Relaxed surfaces of LaHfTaO6 (Pna21)

Miller indices refer to the conventional cell with roughly a = 11.2 Å, b = 5.5 Å, c = 7.8 Å. A slab's termination, or an adsorbate's site, needn't be the most stable one. Unless it was free, the lattice is the bulk crystal's, which may come from another functional.

A (210) slab (12 Hf, 12 La, 72 O and 12 Ta atoms), relaxed in r2SCAN+rVV10:
108
Lattice="7.7019 0 0 0 15.7531 0 0 0 27.1238" pbc="T T F"
O 1.862 7.655 7.765
O 3.556 5.121 7.89
O 0.329 5.292 7.948
O 5.73 3.438 7.951
La 1.936 10.326 8.331
O 5.844 6.937 8.366
Hf 3.758 7.028 8.388
Ta 0.084 7.078 8.47
Hf 7.628 3.398 8.648
Ta 3.974 3.416 8.686
O 1.993 3.014 8.759
O 3.331 12.031 8.758
O 4.088 1.449 8.85
O 7.517 1.372 8.852
O 3.978 9.076 8.941
O 7.585 9.065 8.883
O 0.432 12.088 8.901
La 5.804 15.69 9.634
La 1.942 0.762 9.802
O 5.826 13.201 10.176
O 0.285 6.88 10.324
O 3.559 6.862 10.321
O 4.331 3.977 10.43
O 7.216 3.947 10.491
Ta 0.019 12.727 10.548
Hf 3.815 12.703 10.476
O 0.297 14.733 10.512
O 3.578 14.784 10.513
O 1.961 9.419 10.615
Ta 3.905 9.098 10.879
Hf 7.62 9.149 10.916
O 5.726 8.377 11.113
La 5.761 5.961 11.169
O 1.879 12.493 11.248
O 4.324 10.849 11.39
O 7.189 11.003 11.415
O 3.335 1.329 11.815
O 0.473 1.459 11.798
O 1.879 3.876 11.957
O 5.735 15.692 11.99
La 1.939 6.361 12.137
Ta 0.047 3.232 12.258
Hf 3.788 3.192 12.292
O 5.827 2.883 12.635
O 3.427 8.277 12.627
Ta 3.863 15.288 12.561
Hf 7.678 15.301 12.607
O 7.403 13.324 12.741
O 4.154 13.377 12.713
O 7.41 5.302 12.805
O 0.422 8.304 12.767
O 4.15 5.302 12.891
O 1.979 14.968 13.001
La 5.775 11.667 13.462
La 1.924 12.517 13.662
O 5.83 9.215 14.123
O 0.299 3.128 14.233
O 3.559 3.128 14.319
O 4.273 0.126 14.357
O 0.303 10.807 14.41
O 3.552 10.86 14.383
O 7.278 0.153 14.497
O 1.976 5.548 14.488
Hf 3.827 8.883 14.517
Ta 0.012 8.896 14.563
Hf 7.639 5.238 14.832
Ta 3.898 5.198 14.865
La 5.79 2.069 14.987
O 1.884 8.491 15.134
O 5.73 4.554 15.166
O 4.324 6.971 15.326
O 7.186 7.101 15.309
O 3.338 13.181 15.708
O 0.473 13.334 15.734
O 5.73 11.69 15.876
O 1.875 0.053 16.011
La 1.911 2.469 15.954
Hf 3.769 15.034 16.208
Ta 0.054 15.086 16.245
O 5.812 14.764 16.509
O 3.365 4.483 16.633
O 7.429 9.399 16.611
O 4.148 9.451 16.612
Ta 3.87 11.457 16.575
Hf 7.666 11.48 16.647
O 0.48 4.453 16.694
O 4.136 1.551 16.8
O 7.41 1.568 16.803
O 1.975 10.982 16.948
La 5.793 7.668 17.322
La 1.953 8.494 17.49
O 4.283 12.096 18.223
O 0.127 15.107 18.183
O 3.734 15.118 18.241
O 0.237 6.981 18.274
O 3.666 7.058 18.272
Ta 0.123 5.015 18.437
O 5.844 5.416 18.365
O 7.182 12.152 18.365
Hf 3.777 5.032 18.476
Ta 3.935 1.352 18.653
Hf 7.609 1.402 18.736
O 1.993 1.493 18.757
La 5.787 13.857 18.793
O 4.179 3.138 19.176
O 7.407 3.309 19.234
O 1.879 4.992 19.173
O 5.713 0.775 19.359

A (112) slab (16 Hf, 16 La, 96 O and 16 Ta atoms), relaxed in r2SCAN+rVV10 with the first 56 atoms held:
144
Lattice="12.5411 0 0 -4.831 12.5361 0 0 0 28.3336" pbc="T T F"
O 8.556 5.372 11.901
Hf 3.931 8.637 12.013
O 1.724 1.906 12.067
Ta 6.377 2.324 12.065
O 6.107 8.378 12.225
Ta -0.108 2.67 12.334
Hf -2.539 8.96 12.264
O 4.515 2.126 12.447
La 6.198 5.883 12.36
La -0.275 6.21 12.615
La -1.676 12.464 12.604
O -1.516 3.991 12.712
La 9.222 0.255 12.859
Hf 3.003 3.497 12.891
Ta 0.571 9.702 12.93
O 4.511 10.334 13.025
Hf 9.074 3.82 13.142
O 6.864 0.826 13.242
O 1.1 4.237 13.158
Ta 6.628 10.048 13.199
O 6.898 3.677 13.446
O 4.101 5.047 13.534
O 8.49 9.726 13.485
O -2.301 7.347 13.561
O -1.26 10.149 13.604
O 3.703 7.778 13.897
O 0.634 8.041 13.979
O 6.488 11.858 13.958
O -0.17 2.059 14.202
O 1.654 10.639 14.196
O 9.302 2.203 14.437
O -3.052 12.421 14.65
O 4.395 0.378 14.78
O 2.765 2.634 14.772
O 8.935 5.115 14.775
O 6.079 6.324 14.784
O 6.141 9.274 14.939
Hf 6.346 0.003 15.051
O -0.692 5.808 15.105
Ta 3.961 6.226 15.104
Hf -0.124 0.326 15.302
O 3.691 12.28 15.263
Ta -2.523 6.572 15.373
La 3.782 9.785 15.399
O 2.099 6.028 15.486
La 0.739 3.83 15.642
La -2.691 10.113 15.654
O 8.609 7.893 15.751
La 6.807 4.157 15.897
Hf 0.587 7.399 15.929
Ta 2.987 1.068 15.968
O 6.926 1.7 16.063
Ta 9.043 1.414 16.237
Hf 6.658 7.722 16.18
O -1.315 8.139 16.197
O 4.448 4.729 16.28
O 3.535 12.44 7.96
O 6.742 3.033 8.108
O -0.278 6.852 8.309
O 1.84 4.611 8.666
O 4.6 5.292 8.686
O -3.724 10.032 8.727
O 5.896 11.086 8.764
O 10.835 1.573 8.911
O 2.705 7.432 8.852
O -0.798 10.726 8.924
Hf 6.442 4.646 9.039
La 8.573 2.004 9.072
O 8.647 4.727 9.053
Ta 3.971 11.162 9.202
Hf 0.044 5.267 9.328
O 0.95 0.217 9.379
La 0.74 8.527 9.428
O 2.011 10.754 9.402
Ta -2.592 11.252 9.427
La 2.159 2.463 9.676
Ta 3.131 5.873 9.717
La 6.804 9.05 9.834
Hf 11.498 0.115 9.908
O 7.065 6.561 9.901
Hf 0.554 12.054 9.947
O 3.52 0.427 10.07
O 4.408 9.422 10.167
Ta 9.042 6.101 10.287
O 6.415 1.166 10.459
O 0.118 3.424 10.524
O -1.642 5.8 10.498
O 4.388 12.406 10.513
O 1.126 6.265 10.635
O 9.061 8.019 10.761
O 6.165 3.931 10.868
O 3.106 4.13 10.965
O 4.113 6.72 11.198
O -2.66 10.757 11.22
O 6.888 10.84 11.407
O -0.645 8.585 11.596
O 11.415 1.181 11.725
O 8.462 2.462 11.723
O 0.309 11.328 11.737
O 1.97 9.067 11.762
O 10.919 1.045 16.513
O 4.521 7.536 16.503
O 1.628 8.967 16.571
O 7.839 11.175 16.554
O 1.151 1.467 16.664
O 1.25 11.676 16.915
O 8.885 3.241 16.987
O -1.786 11.893 16.989
O 9.919 5.952 17.233
O 3.945 1.995 17.31
O 6.909 6.071 17.45
O -0.68 3.762 17.63
O 3.736 10.154 17.745
O 1.965 4.352 17.753
O 0.361 6.593 17.846
O 6.636 8.975 17.908
O 8.585 0.647 17.976
Hf 3.919 3.973 17.977
O -3.126 9.606 18.233
O 5.956 3.533 18.347
Ta 1.542 10.002 18.276
Ta 7.658 10.552 18.284
La 6.154 1.003 18.42
Hf 9.802 4.112 18.588
La -1.665 7.627 18.571
O -0.364 9.854 18.735
Ta 0.323 4.784 18.834
O 6.275 11.772 18.823
La -0.319 1.49 18.856
Hf -1.738 11.413 18.884
Hf 4.217 11.445 19.115
O 4.48 5.438 19.21
Ta 6.532 5.408 19.166
La 4.436 8.108 19.198
O 2.106 8.593 19.291
O -3.705 11.854 19.305
O 4.234 0.22 19.53
O 10.354 2.485 19.46
O 2.178 11.448 19.451
O -1.336 5.454 19.595
O 8.199 4.664 19.652
O 0.744 3.419 19.971
O 6.424 6.947 20.109
O 4.687 10.001 20.306

A (310) slab (16 Hf, 16 La, 96 O and 16 Ta atoms), relaxed in r2SCAN+rVV10:
144
Lattice="7.7019 0 0 0 19.9906 0 0 0 27.9263" pbc="T T F"
O 6.893 2.133 7.841
O 0.541 10.783 7.76
O 5.686 17.514 8.302
O 0.289 5.203 8.389
O 3.744 5.183 8.37
O 3.46 19.154 8.527
O 0.259 19.358 8.53
La 5.969 4.124 8.686
O 2.114 7.434 8.724
O 7.48 15.347 8.771
O 4.038 15.396 8.807
O 1.855 1.709 9.034
O 5.817 6.679 8.991
O 1.948 16.952 9.034
Ta 3.944 17.356 9.017
Hf 7.603 17.39 8.962
Ta 7.611 1.081 9.179
Hf 0.168 7.028 9.237
O 5.773 11.232 9.204
La 5.789 13.802 9.233
Ta 3.861 6.884 9.265
Ta 0.066 10.754 9.439
Hf 3.701 0.872 9.46
La 1.88 14.577 9.603
O 5.723 0.573 9.707
La 1.945 4.056 9.655
Hf 3.882 10.71 9.832
O 7.318 8.883 9.929
O 4.302 8.718 10.006
O 0.244 12.706 9.985
O 3.565 12.754 9.975
O 1.919 10.405 10.174
O 4.135 2.878 10.26
O 7.408 3.048 10.281
O 4.307 17.609 10.829
O 3.418 6.023 10.853
O 7.22 17.538 10.883
O 0.515 6.11 10.956
O 0.263 0.617 11.27
O 3.493 0.503 11.352
O 5.712 13.314 11.572
O 0.463 14.843 11.726
O 3.321 14.763 11.723
O 4.186 10.915 11.787
O 1.985 2.97 11.928
O 7.409 10.837 11.914
La 5.816 19.465 11.868
La 5.878 9 12.031
Hf 7.639 12.813 12.124
Ta 3.842 12.953 12.101
Ta 3.886 2.527 12.244
Hf 7.663 2.5 12.206
O 1.861 17.195 12.321
O 5.713 1.844 12.399
O 1.981 12.421 12.423
O 5.863 6.563 12.455
Ta 0.021 16.505 12.5
Hf 3.791 16.546 12.548
La 1.909 9.967 12.608
Ta 0.071 6.081 12.842
Hf 3.85 6.143 12.829
O 5.807 16.086 12.793
La 1.881 19.605 12.908
O 0.329 8.118 13.021
O 3.595 8.181 13.042
O 4.343 4.15 13.099
O 7.235 4.262 13.166
O 1.915 5.74 13.368
O 7.407 18.437 13.412
O 4.122 18.451 13.502
O 3.373 1.477 13.819
O 4.283 13.087 13.942
O 0.432 1.423 13.985
O 7.224 13.033 14.107
O 0.271 16.05 14.424
O 3.556 16.065 14.514
O 5.766 8.771 14.558
O 3.384 10.249 14.76
O 0.492 10.361 14.827
O 7.446 6.33 14.884
O 4.18 6.393 14.905
La 5.731 14.897 15.018
Ta 3.922 8.43 15.084
Hf 7.701 8.368 15.097
O 1.957 18.415 15.133
La 5.76 4.543 15.319
Ta 3.872 17.997 15.426
Hf 7.642 17.955 15.378
O 5.832 2.09 15.504
O 2.012 7.948 15.471
O 1.862 12.667 15.528
O 5.711 17.307 15.605
Ta 0.035 11.984 15.682
Hf 3.812 12.011 15.72
Ta 7.693 1.558 15.825
Hf 3.788 1.698 15.802
La 2.027 5.511 15.895
O 3.558 3.674 16.012
O 5.836 11.541 15.998
O 0.335 3.596 16.139
La 1.965 15.036 16.058
O 4.314 19.658 16.2
O 7.171 19.738 16.203
O 1.861 1.197 16.354
O 7.344 14.008 16.574
O 4.114 13.894 16.657
O 4.366 8.401 16.97
O 3.369 16.963 17.044
O 7.269 8.488 17.074
O 0.456 16.893 17.097
O 3.557 11.462 17.645
O 0.284 11.632 17.666
O 5.77 4.106 17.752
O 4.095 1.805 17.941
O 0.451 5.793 17.92
O 7.416 1.757 17.952
O 3.467 5.628 17.997
Hf 0.031 3.801 18.095
O 1.872 13.938 18.219
La 5.796 10.455 18.271
La 5.731 19.924 18.323
Ta 3.916 3.757 18.487
Hf 7.552 13.639 18.466
La 1.938 0.709 18.693
O 1.922 3.279 18.722
Hf 4.019 7.483 18.689
Ta 0.01 7.627 18.661
Ta 3.76 13.43 18.747
O 1.966 7.832 18.935
O 5.706 12.802 18.893
Ta 0.093 17.145 18.91
O 5.799 17.55 18.892
Hf 3.752 17.111 18.964
O 0.187 19.105 19.119
O 5.965 7.077 19.202
La 2.118 10.387 19.24
O 3.629 19.154 19.155
O 4.11 15.143 19.396
O 7.311 15.348 19.399
O 4.14 9.308 19.538
O 7.595 9.327 19.556
O 1.835 16.988 19.624
O 3.042 12.377 20.085
O 4.392 3.728 20.166

A (001) slab (8 Hf, 8 La, 48 O and 8 Ta atoms), relaxed in r2SCAN+rVV10 with the first 30 atoms held:
72
Lattice="5.5039 0 0 0 11.2688 0 0 0 31.1406" pbc="T T F"
O 3.496 2.309 13.16
O 4.759 7.943 13.16
O 4.032 5.387 13.36
O 4.224 11.021 13.36
Hf 2.525 4.006 13.604
Hf 0.227 9.64 13.604
Ta 5.26 1.603 13.673
Ta 2.996 7.237 13.673
O 1.249 0.294 13.931
O 1.503 5.928 13.931
O 0.644 3.242 14.097
O 2.108 8.876 14.097
O 4.634 1.367 15.522
O 3.622 7.001 15.522
O 3.056 4.011 15.619
La 5.273 5.183 15.571
O 5.2 9.646 15.619
La 2.983 10.817 15.571
O 0.745 3.325 17.011
O 2.007 8.96 17.011
O 1.28 0.247 17.211
O 1.472 5.882 17.211
Hf 5.277 1.629 17.455
Ta 2.508 4.032 17.524
Hf 2.979 7.263 17.455
Ta 0.244 9.666 17.524
O 4.001 5.341 17.782
O 4.255 10.975 17.782
O 3.396 2.393 17.948
O 4.86 8.027 17.948
O 3.808 6.996 7.899
O 3.261 3.952 8.017
La 5.118 5.275 7.954
O 1.616 8.76 9.086
O 0.754 3.249 9.154
O 1.447 5.825 9.471
O 1.221 0.236 9.551
Hf 2.942 7.325 9.615
Ta 2.512 4.042 9.741
Hf 5.306 1.639 9.878
Ta 0.293 9.752 9.988
O 4.281 11.042 9.957
O 3.983 5.388 10.116
O 3.423 2.389 10.274
O 4.658 8.252 10.303
La 2.608 0.489 11.629
O 1.859 4.235 11.673
La 0.25 6.099 11.708
O 0.994 9.88 11.698
O 0.328 1.645 11.754
O 2.418 7.265 11.783
La 2.496 0.47 19.439
O 1.852 4.289 19.385
O 2.348 7.339 19.449
O 0.882 9.872 19.369
O 0.337 1.625 19.461
La 0.15 6.073 19.501
O 4.719 7.935 20.833
O 3.639 2.472 20.862
O 4.23 11.032 21.036
Hf 2.498 4.062 21.199
O 3.985 5.493 21.174
Ta 2.929 7.237 21.199
Hf 0.226 9.63 21.398
Ta 5.309 1.619 21.493
O 1.556 5.946 21.613
O 1.288 0.214 21.666
O 0.94 3.06 21.951
O 2.124 8.771 21.997
O 4.554 1.35 23.184
O 4.95 9.576 23.203
La 3.173 10.829 23.193
